Relaxed structures from a DFT study of Ti(OMe)4 adsorbed on bare NiAl(110)

They can include metastable forms and reference structures, such as a clean host or a free molecule. Learned potentials proposed many of the starting structures, and made any amorphous part.

A slab (Al32C4H12Ni32O4Ti), relaxed in r2SCAN+rVV10 with the first 32 atoms held:
85
Lattice="11.4299 0 0 -5.7149 8.0822 0 0 0 30" pbc="T T F"
Al 1.429 0 5
Al 4.286 0 5
Al 7.144 0 5
Al 10.001 0 5
Ni 0 2.021 5
Ni 2.857 2.021 5
Ni 5.715 2.021 5
Ni 8.572 2.021 5
Al -1.429 4.041 5
Al 1.429 4.041 5
Al 4.286 4.041 5
Al 7.144 4.041 5
Ni -2.857 6.062 5
Ni 0 6.062 5
Ni 2.857 6.062 5
Ni 5.715 6.062 5
Ni 0 0 7.021
Ni 2.857 0 7.021
Ni 5.715 0 7.021
Ni 8.572 0 7.021
Al -1.429 2.021 7.021
Al 1.429 2.021 7.021
Al 4.286 2.021 7.021
Al 7.144 2.021 7.021
Ni -2.857 4.041 7.021
Ni 0 4.041 7.021
Ni 2.857 4.041 7.021
Ni 5.715 4.041 7.021
Al -4.286 6.062 7.021
Al -1.429 6.062 7.021
Al 1.429 6.062 7.021
Al 4.286 6.062 7.021
Al 4.258 0.001 9.005
Al 10.045 0.006 8.977
Ni 0.011 2.036 9.003
Ni 2.851 2.026 9.002
Ni 8.56 2.007 9.034
Al -1.434 4.04 9.031
Al 4.286 4.039 9.04
Al 7.141 4.034 9.023
Al 1.431 4.056 9.025
Ni -2.87 6.05 9.003
Ni 0.01 6.063 9.041
Al -4.278 8.08 9.028
Al 1.413 8.08 9.05
Ni 5.726 2.017 9.052
Ni 2.875 6.081 9.104
Ni 5.699 6.057 9.063
Ni 0.03 0.013 10.906
Ni 2.848 0.004 10.947
Ni 5.606 0.001 10.88
Ni 8.67 0.032 10.871
Ni 2.831 4.04 10.913
Ni 5.746 4.016 10.933
Ni 8.549 4.021 10.924
Ni 0.004 4.051 10.93
Al -1.406 2.046 11.108
Al 1.43 2.031 11.139
Al 4.254 2.045 11.132
Al -1.471 6.043 11.101
Al -4.272 6.05 11.131
Al 4.312 6.022 11.316
Al 1.387 6.067 11.307
Al 7.143 1.992 11.367
O 4.141 6.409 13.112
O 7.219 1.435 13.164
O 1.441 6.543 13.175
Ti 2.794 7.961 13.154
H 0.315 5.051 14.045
H 5.21 4.954 14.104
H -0.393 6.684 14.126
H 7.342 3.249 14.154
H 3.443 4.766 14.168
C 4.263 5.493 14.191
C 0.536 6.111 14.189
H 0.043 0.02 14.304
C 6.886 2.263 14.278
H 5.799 2.374 14.331
O 9.502 0.619 14.48
H -0.215 1.758 14.535
C 10.857 0.764 14.823
H 4.241 6.044 15.136
H 7.261 1.807 15.196
H 0.993 6.259 15.171
H -0.455 0.644 15.904

A slab (Al32C4H12Ni32O4Ti), relaxed in r2SCAN+rVV10 with the first 32 atoms held:
85
Lattice="11.4299 0 0 -5.7149 8.0822 0 0 0 30" pbc="T T F"
Al 1.429 0 5
Al 4.286 0 5
Al 7.144 0 5
Al 10.001 0 5
Ni 0 2.021 5
Ni 2.857 2.021 5
Ni 5.715 2.021 5
Ni 8.572 2.021 5
Al -1.429 4.041 5
Al 1.429 4.041 5
Al 4.286 4.041 5
Al 7.144 4.041 5
Ni -2.857 6.062 5
Ni 0 6.062 5
Ni 2.857 6.062 5
Ni 5.715 6.062 5
Ni 0 0 7.021
Ni 2.857 0 7.021
Ni 5.715 0 7.021
Ni 8.572 0 7.021
Al -1.429 2.021 7.021
Al 1.429 2.021 7.021
Al 4.286 2.021 7.021
Al 7.144 2.021 7.021
Ni -2.857 4.041 7.021
Ni 0 4.041 7.021
Ni 2.857 4.041 7.021
Ni 5.715 4.041 7.021
Al -4.286 6.062 7.021
Al -1.429 6.062 7.021
Al 1.429 6.062 7.021
Al 4.286 6.062 7.021
Al 1.456 0 9.006
Al 4.277 0.004 9.028
Al 10.017 0.004 9.049
Ni -0.01 2.02 9.041
Ni 2.869 2.033 9.003
Al -1.43 4.028 9.025
Al 1.435 4.043 9.03
Al 4.288 4.049 9.023
Al 7.143 4.045 9.039
Ni -0.011 6.048 9.003
Ni -2.851 6.058 9.002
Ni 2.871 6.077 9.034
Al 1.385 8.077 8.979
Ni 5.731 2.026 9.063
Ni 8.555 2.002 9.102
Ni 5.704 6.066 9.051
Ni 0.108 0 10.882
Ni -2.832 4.045 10.911
Ni -0.003 4.034 10.929
Ni 2.88 4.062 10.924
Ni 5.684 4.067 10.932
Ni -2.848 8.079 10.947
Ni -0.03 8.071 10.906
Ni 2.763 8.053 10.873
Al 1.47 2.04 11.104
Al 4.271 2.034 11.131
Al -4.254 6.039 11.131
Al 1.407 6.039 11.109
Al -1.43 6.053 11.139
Al -1.388 2.017 11.297
Al 7.118 2.061 11.316
Al 4.287 6.09 11.365
O 7.288 1.675 13.111
Ti 8.65 0.13 13.155
O 9.999 1.549 13.165
O 4.213 6.645 13.16
H -0.512 3.188 14.018
H 6.19 3.099 14.116
H 7.949 3.348 14.143
H 0.364 1.647 14.188
C -0.624 2.116 14.195
C 7.156 2.592 14.187
H 4.085 4.839 14.163
H 5.639 5.699 14.313
C 4.553 5.821 14.275
H -0.028 8.068 14.313
O 1.945 7.476 14.485
H 0.236 6.332 14.558
C 0.592 7.33 14.835
H 7.215 2.049 15.134
H -1.099 1.952 15.165
H 4.197 6.286 15.195
H 0.479 7.458 15.916

A slab (Al32C4H12Ni32O4Ti), relaxed in r2SCAN+rVV10 with the first 32 atoms held:
85
Lattice="11.4299 0 0 -5.7149 8.0822 0 0 0 30" pbc="T T F"
Al 1.429 0 5
Al 4.286 0 5
Al 7.144 0 5
Al 10.001 0 5
Ni 0 2.021 5
Ni 2.857 2.021 5
Ni 5.715 2.021 5
Ni 8.572 2.021 5
Al -1.429 4.041 5
Al 1.429 4.041 5
Al 4.286 4.041 5
Al 7.144 4.041 5
Ni -2.857 6.062 5
Ni 0 6.062 5
Ni 2.857 6.062 5
Ni 5.715 6.062 5
Ni 0 0 7.021
Ni 2.857 0 7.021
Ni 5.715 0 7.021
Ni 8.572 0 7.021
Al -1.429 2.021 7.021
Al 1.429 2.021 7.021
Al 4.286 2.021 7.021
Al 7.144 2.021 7.021
Ni -2.857 4.041 7.021
Ni 0 4.041 7.021
Ni 2.857 4.041 7.021
Ni 5.715 4.041 7.021
Al -4.286 6.062 7.021
Al -1.429 6.062 7.021
Al 1.429 6.062 7.021
Al 4.286 6.062 7.021
Al 1.468 0.006 8.984
Al 7.118 0.001 9.008
Ni -0.018 2.007 9.035
Ni 2.87 2.034 9
Ni 5.709 2.024 9.001
Al -1.431 4.037 9.025
Al 1.423 4.04 9.027
Al 7.144 4.037 9.039
Al 4.288 4.055 9.026
Ni -0.009 6.051 9.005
Ni 2.866 6.063 9.043
Al -1.421 8.078 9.028
Al 4.27 8.078 9.044
Ni 8.585 2.017 9.052
Ni -2.877 6.058 9.062
Ni 5.734 6.079 9.101
Ni 0.078 0.021 10.88
Ni 2.885 0.008 10.909
Ni 5.708 0.004 10.946
Ni 8.473 0.004 10.882
Ni -2.83 4.018 10.933
Ni -0.015 4.023 10.924
Ni 2.857 4.048 10.927
Ni 5.69 4.04 10.912
Al 1.451 2.037 11.095
Al 4.286 2.028 11.136
Al 7.112 2.046 11.131
Al -1.414 6.049 11.125
Al 1.391 6.046 11.116
Al 7.168 6.017 11.335
Al 4.241 6.072 11.294
Al 10.007 1.997 11.36
O 10.097 1.449 13.146
O -4.476 6.369 13.145
O 4.27 6.507 13.18
Ti 5.628 7.918 13.174
H -1.514 3.25 14.144
H 4.987 4.772 14.067
H -3.381 4.901 14.082
H 3.218 4.973 14.067
C 4.173 5.492 14.184
C -3.605 5.965 14.194
H -2.671 6.534 14.151
H 8.547 2.127 14.332
C 9.637 2.2 14.266
H 1.251 2.597 14.423
H 2.656 1.52 14.525
O 0.821 0.577 14.558
C 1.632 1.677 14.883
H 10.086 1.804 15.178
H 4.22 5.954 15.174
H -4.086 6.146 15.157
H 1.651 1.805 15.97

A slab (Al32C4H12Ni32O4Ti), relaxed in r2SCAN+rVV10 with the first 32 atoms held:
85
Lattice="11.4299 0 0 -5.7149 8.0822 0 0 0 30" pbc="T T F"
Al 1.429 0 5
Al 4.286 0 5
Al 7.144 0 5
Al 10.001 0 5
Ni 0 2.021 5
Ni 2.857 2.021 5
Ni 5.715 2.021 5
Ni 8.572 2.021 5
Al -1.429 4.041 5
Al 1.429 4.041 5
Al 4.286 4.041 5
Al 7.144 4.041 5
Ni -2.857 6.062 5
Ni 0 6.062 5
Ni 2.857 6.062 5
Ni 5.715 6.062 5
Ni 0 0 7.021
Ni 2.857 0 7.021
Ni 5.715 0 7.021
Ni 8.572 0 7.021
Al -1.429 2.021 7.021
Al 1.429 2.021 7.021
Al 4.286 2.021 7.021
Al 7.144 2.021 7.021
Ni -2.857 4.041 7.021
Ni 0 4.041 7.021
Ni 2.857 4.041 7.021
Ni 5.715 4.041 7.021
Al -4.286 6.062 7.021
Al -1.429 6.062 7.021
Al 1.429 6.062 7.021
Al 4.286 6.062 7.021
Al 1.4 0.001 9.005
Al 7.189 0.006 8.976
Ni -0.007 2.026 9.002
Ni 5.703 2.007 9.033
Ni 8.584 2.037 9.004
Al 1.428 4.039 9.041
Al 4.284 4.034 9.023
Al 7.138 4.041 9.031
Al -1.427 4.057 9.025
Ni -2.847 6.064 9.041
Ni 5.702 6.05 9.003
Al 4.294 8.08 9.028
Ni 2.868 2.017 9.052
Ni 0.017 6.082 9.105
Ni 2.841 6.057 9.063
Al -1.444 8.08 9.05
Ni 2.746 0.001 10.879
Ni 5.817 0.033 10.869
Ni 8.6 0.013 10.906
Ni 11.419 0.005 10.946
Ni -0.028 4.042 10.913
Ni 2.889 4.015 10.933
Ni 5.689 4.021 10.925
Ni -2.852 4.052 10.93
Al -1.428 2.031 11.139
Al 1.396 2.046 11.131
Al 7.167 2.048 11.109
Al 7.102 6.043 11.1
Al 4.3 6.051 11.132
Al 1.455 6.021 11.318
Al -1.472 6.07 11.314
Al 4.285 1.99 11.367
O 1.278 6.402 13.115
Ti -0.051 7.966 13.149
O 4.355 1.424 13.163
O -1.409 6.547 13.183
H -2.765 5.242 14.025
H 2.296 4.901 14.091
H -3.238 6.959 14.07
H 4.425 3.238 14.157
H 0.523 4.789 14.176
C 1.374 5.479 14.191
C -2.401 6.262 14.168
H 8.627 0.018 14.311
C 4.002 2.237 14.281
H 2.913 2.313 14.342
O 6.66 0.638 14.465
H 8.384 1.761 14.523
C 8.014 0.773 14.817
H 1.387 6.028 15.137
H 4.397 1.791 15.196
H -1.959 6.353 15.163
H 8.122 0.662 15.901

A slab (Al32C4H12Ni32O4Ti), relaxed in r2SCAN+rVV10 with the first 32 atoms held:
85
Lattice="11.4299 0 0 -5.7149 8.0822 0 0 0 30" pbc="T T F"
Al 1.429 0 5
Al 4.286 0 5
Al 7.144 0 5
Al 10.001 0 5
Ni 0 2.021 5
Ni 2.857 2.021 5
Ni 5.715 2.021 5
Ni 8.572 2.021 5
Al -1.429 4.041 5
Al 1.429 4.041 5
Al 4.286 4.041 5
Al 7.144 4.041 5
Ni -2.857 6.062 5
Ni 0 6.062 5
Ni 2.857 6.062 5
Ni 5.715 6.062 5
Ni 0 0 7.021
Ni 2.857 0 7.021
Ni 5.715 0 7.021
Ni 8.572 0 7.021
Al -1.429 2.021 7.021
Al 1.429 2.021 7.021
Al 4.286 2.021 7.021
Al 7.144 2.021 7.021
Ni -2.857 4.041 7.021
Ni 0 4.041 7.021
Ni 2.857 4.041 7.021
Ni 5.715 4.041 7.021
Al -4.286 6.062 7.021
Al -1.429 6.062 7.021
Al 1.429 6.062 7.021
Al 4.286 6.062 7.021
Al 7.143 0.009 9.038
Al 10 0.003 8.991
Ni 5.713 2.031 8.989
Ni 8.573 2.024 9.005
Al -1.432 4.041 9.028
Al 7.146 4.041 9.027
Ni -2.854 6.055 9.007
Ni 5.712 6.054 8.991
Al -4.287 8.072 9.036
Al -1.431 8.081 8.988
Ni 0.026 2.037 9.056
Ni 2.83 2.019 9.075
Al 1.464 4.042 9.081
Al 4.261 4.041 9.073
Ni 0.019 6.048 9.057
Ni 2.834 6.061 9.082
Ni 5.661 0.026 10.882
Ni 8.622 0.015 10.912
Ni 5.749 4.04 10.931
Ni 8.55 4.037 10.941
Ni -2.817 8.061 10.907
Ni 5.668 8.056 10.891
Ni 0.024 4.044 10.967
Al 4.323 2.002 11.075
Al 7.14 2.002 11.126
Al 9.987 2.035 11.103
Ni 2.885 4.034 11.123
Al -1.447 6.048 11.118
Al -4.284 6.073 11.127
Al 4.325 6.069 11.098
Al 1.402 1.905 11.29
Al 1.387 6.179 11.265
O 1.225 2.067 13.129
O 1.129 6.049 13.099
Ti 0.958 4.056 13.23
O 2.862 4.137 13.233
H 4.79 3.729 13.809
H 0.117 0.496 13.897
H 3.674 2.344 13.908
H 1.633 7.886 13.875
H 1.879 0.346 14.06
C 1.041 1.047 14.103
C 3.767 3.428 14.056
C 1.743 6.827 14.12
H 2.808 6.585 14.193
H -2.169 4.257 14.641
O -0.128 3.957 14.659
H -1.649 2.57 14.798
H 0.985 1.506 15.091
C -1.417 3.601 15.09
H 3.565 3.661 15.107
H 1.25 6.61 15.071
H -1.473 3.681 16.18

The free adsorbate (C4H12O4Ti), relaxed in r2SCAN+rVV10:
21
C4H12O4Ti
Ti 0.003 0.002 -0.019
C 2.117 1.133 1.849
O 0.851 0.894 1.299
H 2.911 0.78 1.183
H 2.252 2.205 2.015
H 2.213 0.62 2.811
C -2.44 -1.619 0.771
O -1.091 -1.261 0.659
H -2.569 -2.671 0.498
H -3.068 -1.009 0.114
H -2.781 -1.487 1.803
C -1.293 2.54 -1.056
O -0.984 1.177 -0.967
H -0.877 2.961 -1.976
H -0.888 3.094 -0.202
H -2.379 2.674 -1.075
C 1.615 -2.054 -1.558
O 1.233 -0.8 -1.065
H 1.443 -2.103 -2.637
H 1.05 -2.859 -1.076
H 2.681 -2.218 -1.371

A slab (Al32C4H12Ni32O4Ti), relaxed in rev-vdW-DF2 with the first 32 atoms held:
85
Lattice="11.5225 0 0 -5.7612 8.1476 0 0 0 30.243" pbc="T T F"
Al 1.441 0 5.041
Al 4.321 0 5.041
Al 7.202 0 5.041
Al 10.082 0 5.041
Ni 0 2.037 5.041
Ni 2.88 2.037 5.041
Ni 5.761 2.037 5.041
Ni 8.641 2.037 5.041
Al -1.441 4.074 5.041
Al 1.441 4.074 5.041
Al 4.321 4.074 5.041
Al 7.202 4.074 5.041
Ni -2.88 6.111 5.041
Ni 0 6.111 5.041
Ni 2.88 6.111 5.041
Ni 5.761 6.111 5.041
Ni 0 0 7.078
Ni 2.88 0 7.078
Ni 5.761 0 7.078
Ni 8.641 0 7.078
Al -1.441 2.037 7.078
Al 1.441 2.037 7.078
Al 4.321 2.037 7.078
Al 7.202 2.037 7.078
Ni -2.88 4.074 7.078
Ni 0 4.074 7.078
Ni 2.88 4.074 7.078
Ni 5.761 4.074 7.078
Al -4.321 6.111 7.078
Al -1.441 6.111 7.078
Al 1.441 6.111 7.078
Al 4.321 6.111 7.078
Al 4.289 0.002 9.079
Al 10.128 0.004 9.052
Ni 2.873 2.045 9.073
Ni 5.769 2.033 9.119
Ni 8.632 2.021 9.103
Ni 0.012 2.054 9.074
Al -1.446 4.073 9.108
Al 1.441 4.091 9.1
Al 4.321 4.073 9.115
Al 7.201 4.063 9.098
Ni -2.894 6.098 9.074
Ni 0.008 6.114 9.109
Ni 5.749 6.104 9.134
Al -4.311 8.146 9.102
Al 1.425 8.146 9.124
Ni 2.899 6.132 9.177
Ni 0.031 0.015 10.996
Ni 2.868 0.005 11.042
Ni 5.654 0.002 10.966
Ni 8.74 0.032 10.962
Ni 5.795 4.046 11.025
Ni 0.006 4.085 11.026
Ni 2.852 4.072 11.004
Ni 8.616 4.054 11.018
Al 1.441 2.048 11.241
Al -1.42 2.063 11.21
Al 4.291 2.061 11.233
Al -4.308 6.1 11.233
Al -1.481 6.094 11.202
Al 1.398 6.119 11.408
Al 4.347 6.069 11.41
Al 7.198 2.006 11.469
O 4.177 6.459 13.218
O 7.294 1.452 13.279
O 1.456 6.607 13.292
Ti 2.823 8.025 13.262
H 5.298 5.034 14.223
H 0.314 5.103 14.151
H 7.399 3.288 14.256
H 3.526 4.777 14.267
C 4.322 5.541 14.301
C 0.552 6.166 14.311
H -0.379 6.755 14.266
H 0.068 0.072 14.412
C 6.967 2.284 14.399
H 5.871 2.372 14.479
O 9.595 0.629 14.58
H -0.233 1.813 14.683
C 10.948 0.796 14.944
H 7.376 1.842 15.318
H 4.27 6.09 15.255
H 1.021 6.293 15.299
H 11.057 0.653 16.032

A slab (Al32C4H12Ni32O4Ti), relaxed in vdW-DF2 with the first 32 atoms held:
85
Lattice="11.7522 0 0 -5.8761 8.3101 0 0 0 30.846" pbc="T T F"
Al 1.469 0 5.141
Al 4.407 0 5.141
Al 7.346 0 5.141
Al 10.283 0 5.141
Ni 0 2.078 5.141
Ni 2.938 2.078 5.141
Ni 5.876 2.078 5.141
Ni 8.814 2.078 5.141
Al -1.469 4.155 5.141
Al 1.469 4.155 5.141
Al 4.407 4.155 5.141
Al 7.346 4.155 5.141
Ni -2.938 6.233 5.141
Ni 0 6.233 5.141
Ni 2.938 6.233 5.141
Ni 5.876 6.233 5.141
Ni 0 0 7.219
Ni 2.938 0 7.219
Ni 5.876 0 7.219
Ni 8.814 0 7.219
Al -1.469 2.078 7.219
Al 1.469 2.078 7.219
Al 4.407 2.078 7.219
Al 7.346 2.078 7.219
Ni -2.938 4.155 7.219
Ni 0 4.155 7.219
Ni 2.938 4.155 7.219
Ni 5.876 4.155 7.219
Al -4.407 6.233 7.219
Al -1.469 6.233 7.219
Al 1.469 6.233 7.219
Al 4.407 6.233 7.219
Al 10.324 0.003 9.248
Ni 0.012 2.096 9.243
Ni 2.931 2.087 9.242
Ni -2.952 6.215 9.244
Al 4.37 0 9.264
Ni 5.882 2.071 9.281
Ni 8.806 2.06 9.272
Al 7.343 4.143 9.286
Al -1.476 4.155 9.298
Al 1.47 4.174 9.289
Al 4.409 4.152 9.305
Ni 0.009 6.236 9.276
Ni 5.862 6.224 9.306
Al -4.394 8.307 9.283
Al 1.463 8.309 9.324
Ni 2.96 6.255 9.369
Ni 0.051 0.015 11.218
Ni 5.761 0.003 11.187
Ni 8.916 0.044 11.233
Ni 2.911 4.154 11.237
Ni 2.92 0.003 11.276
Ni 5.912 4.121 11.264
Ni 8.78 4.128 11.256
Ni 0.004 4.163 11.261
Al -1.445 2.107 11.422
Al -1.516 6.214 11.429
Al 1.473 2.09 11.472
Al 4.374 2.099 11.455
Al -4.391 6.219 11.459
Al 1.403 6.225 11.663
Al 4.449 6.178 11.676
Al 7.329 2.058 11.762
O 4.269 6.58 13.493
O 7.427 1.474 13.568
O 1.468 6.717 13.557
Ti 2.858 8.165 13.579
H 0.866 4.966 14.529
H 5.537 5.284 14.527
H 3.808 4.865 14.611
C 4.526 5.692 14.612
H -0.279 6.329 14.637
C 7.091 2.284 14.732
H 6.046 2.596 14.657
C 0.777 6.047 14.651
H 0.036 0.16 14.782
H 7.735 3.167 14.766
O 9.756 0.623 14.923
H -0.345 1.881 15.011
C 11.12 0.862 15.291
H 4.437 6.258 15.542
H 7.238 1.694 15.637
H 1.224 6.351 15.6
H -0.528 0.746 16.374
